Relaxed point defects in In3AsSe3 (Cm)

Each is one defect in a periodic cell, named by the atoms that it adds and removes. Nearby atoms may have rearranged, and its site needn't be the most stable one. Unless it was free, the lattice is the bulk crystal's, which may come from another functional.

One Se vacancy (As9In27Se26), relaxed in HSE06+D3(BJ):
62
Lattice="0 -12.327 0 -8.0153 18.4905 7.1225 -12.4787 0 -6.844" pbc="T T T"
In -12.436 -8.224 -6.797
In -12.436 -4.103 -6.797
Se -13.634 0 -4.901
Se -14.054 -4.093 -4.711
Se -14.054 4.093 -4.711
In -6.362 -8.217 -3.412
In -6.362 -4.11 -3.412
In -13.165 -2.05 -3.361
In -6.334 0 -3.416
In -13.165 2.05 -3.361
In -13.396 6.164 -3.263
Se -10.783 -6.164 -3.071
Se -10.588 -2.056 -3.079
Se -10.588 2.056 -3.079
In -3.389 -6.164 -1.553
In -3.348 -10.305 -1.505
In -10.236 -4.129 -1.465
In -3.348 -2.022 -1.505
In -10.236 4.129 -1.465
In -10.209 0 -1.447
In -17.063 2.073 -1.425
In -17.063 10.254 -1.425
As -7.638 -4.124 -1.178
As -7.612 0 -1.183
As -7.638 4.124 -1.178
As -14.465 2.036 -1.136
In -17.386 6.164 -1.123
As -14.465 10.291 -1.136
As -14.713 6.164 -1.015
In -6.776 -2.063 0.146
In -6.776 2.063 0.146
In -13.667 4.119 0.205
In -19.927 6.164 0.174
In -6.773 6.164 0.174
In -13.667 8.208 0.205
In -13.62 12.327 0.233
Se -4.338 -6.164 0.769
Se -4.353 -2.048 0.793
Se -4.353 2.048 0.793
Se -11.239 4.122 0.834
Se -11.239 8.205 0.834
Se -11.193 0 0.86
Se -18.005 10.133 0.911
Se -18.005 14.521 0.911
Se -8.408 2.05 2.211
Se -8.392 6.164 2.238
Se -8.408 10.277 2.211
Se -15.216 8.21 2.34
Se -15.216 12.327 2.331
Se -15.216 16.444 2.34
In -7.564 4.085 3.599
In -7.564 8.242 3.599
In -7.564 12.327 3.579
Se -4.98 0 3.822
Se -4.989 4.17 3.876
Se -4.989 8.157 3.876
Se -11.776 6.164 3.954
Se -11.794 10.243 3.974
Se -11.794 14.411 3.974
As -8.801 12.327 5.839
As -8.759 8.161 5.877
As -8.759 16.493 5.877

One In vacancy (As9In26Se27, net moment 1 μB), relaxed in r2SCAN+rVV10:
62
Lattice="0 -12.4527 0 -8.102 6.2264 7.2011 -4.5579 -18.6791 -14.1727" pbc="T T T"
Se -6.111 -18.763 -12.065
Se -6.077 -27.085 -11.961
Se -6.055 -22.898 -11.971
In -5.286 -16.801 -10.66
In -5.311 -20.723 -10.641
In -5.422 -24.997 -10.502
In -9.443 -25.121 -8.795
In -9.144 -20.886 -8.651
In -9.104 -16.744 -8.693
As -6.509 -16.701 -8.358
As -6.541 -20.833 -8.34
As -6.805 -12.545 -8.253
Se -11.698 -12.801 -7.284
In -5.678 -18.762 -6.99
In -5.745 -14.607 -7.012
In -5.748 -10.467 -7.008
In -12.591 -20.914 -6.878
In -12.488 -16.708 -6.814
Se -3.221 -18.792 -6.388
Se -3.287 -14.596 -6.425
Se -3.285 -10.523 -6.435
Se -10.121 -21.054 -6.321
Se -10.016 -16.543 -6.335
Se -7.169 -18.688 -4.788
Se -7.199 -14.588 -4.79
Se -7.207 -10.435 -4.79
In -6.309 -16.625 -3.385
In -6.37 -12.51 -3.415
In -6.4 -8.337 -3.412
Se -10.791 -14.596 -3.156
Se -3.763 -12.444 -3.197
Se -3.794 -8.289 -3.163
Se -10.898 -18.762 -3.128
Se -3.694 -16.528 -3.067
Se -10.769 -10.49 -3.146
In -10.366 -16.671 -1.547
In -3.257 -14.364 -1.453
In -10.34 -12.55 -1.514
In -3.37 -10.368 -1.533
In -10.388 -8.397 -1.543
In -3.371 -6.22 -1.504
As -7.715 -12.558 -1.198
As -0.754 -10.6 -1.19
As -7.765 -8.369 -1.202
As -0.744 -6.305 -1.217
As -7.729 -4.214 -1.202
As -0.484 -2.069 -1.242
In -6.892 -10.458 0.107
In -6.889 -6.296 0.133
In -6.814 -2.162 0.147
Se -4.449 -10.504 0.745
Se -4.443 -6.318 0.774
Se -4.358 -2.154 0.799
Se -8.491 -10.51 2.248
Se -8.44 -6.325 2.285
Se -8.441 -2.159 2.257
In -7.563 -8.452 3.545
Se -4.963 -8.512 3.738
In -7.677 -4.219 3.703
In -7.637 -0.102 3.68
Se -5.06 -4.253 3.861
Se -5.038 -0.137 3.898
